Relaxed point defects in TiAs (P63/mmc)

Each is one defect in a periodic cell, named by the atoms that it adds and removes. Nearby atoms may have rearranged, and its site needn't be the most stable one. Unless it was free, the lattice is the bulk crystal's, which may come from another functional.

One Ti vacancy (As28Ti27), relaxed in r2SCAN:
55
Lattice="7.2848 6.3088 0 1.8212 -9.4632 0 0 0 -12.0289" pbc="T T T"
Ti 1.822 -5.256 -10.616
Ti 5.472 -5.263 -10.611
Ti 3.642 -2.103 -10.602
Ti 7.283 -2.103 -10.616
Ti 1.822 1.05 -10.616
Ti 5.465 1.062 -10.611
Ti 7.275 4.201 -10.611
As 1.821 -7.36 -9.024
As 3.644 -4.216 -9.019
As 7.287 -4.205 -9.018
As 1.812 -1.048 -9.019
As 5.471 -1.045 -9.019
As 3.64 2.104 -9.018
As 7.285 2.101 -9.018
Ti 1.817 -5.272 -7.427
Ti 5.461 -5.267 -7.429
Ti 3.642 -2.103 -7.435
Ti 7.3 -2.099 -7.427
Ti 1.811 1.063 -7.427
Ti 5.473 1.054 -7.429
Ti 7.278 4.212 -7.429
As 1.817 -3.156 -6.026
As 5.467 -3.157 -6.026
As 3.643 0.005 -6.026
As 5.464 3.154 -6.022
As 1.822 -9.385 -5.936
As 3.574 -6.347 -5.936
As 7.352 -0.04 -5.936
Ti 3.645 -4.197 -4.608
Ti 7.277 -4.217 -4.603
Ti 1.827 -1.059 -4.608
Ti 5.454 -1.053 -4.608
Ti 3.655 2.102 -4.603
Ti 7.279 2.115 -4.603
As 1.821 -5.281 -3.032
As 5.459 -5.253 -3.01
As 3.642 -2.103 -3.008
As 7.305 -2.091 -3.032
As 5.462 1.046 -3.01
As 1.801 1.063 -3.032
As 7.291 4.207 -3.01
Ti 1.821 -7.36 -1.474
Ti 3.61 -4.212 -1.433
Ti 7.28 -4.172 -1.438
Ti 5.485 -1.077 -1.433
Ti 1.832 -1.02 -1.433
Ti 3.615 2.082 -1.438
Ti 7.316 2.09 -1.438
As 1.821 -9.46 -0.007
As 3.639 -6.311 -0.007
As 5.452 -3.163 -0.002
As 1.819 -3.14 -0.002
As 3.656 -0.006 -0.002
As 7.288 -0.002 -0.007
As 5.464 3.154 -0.033
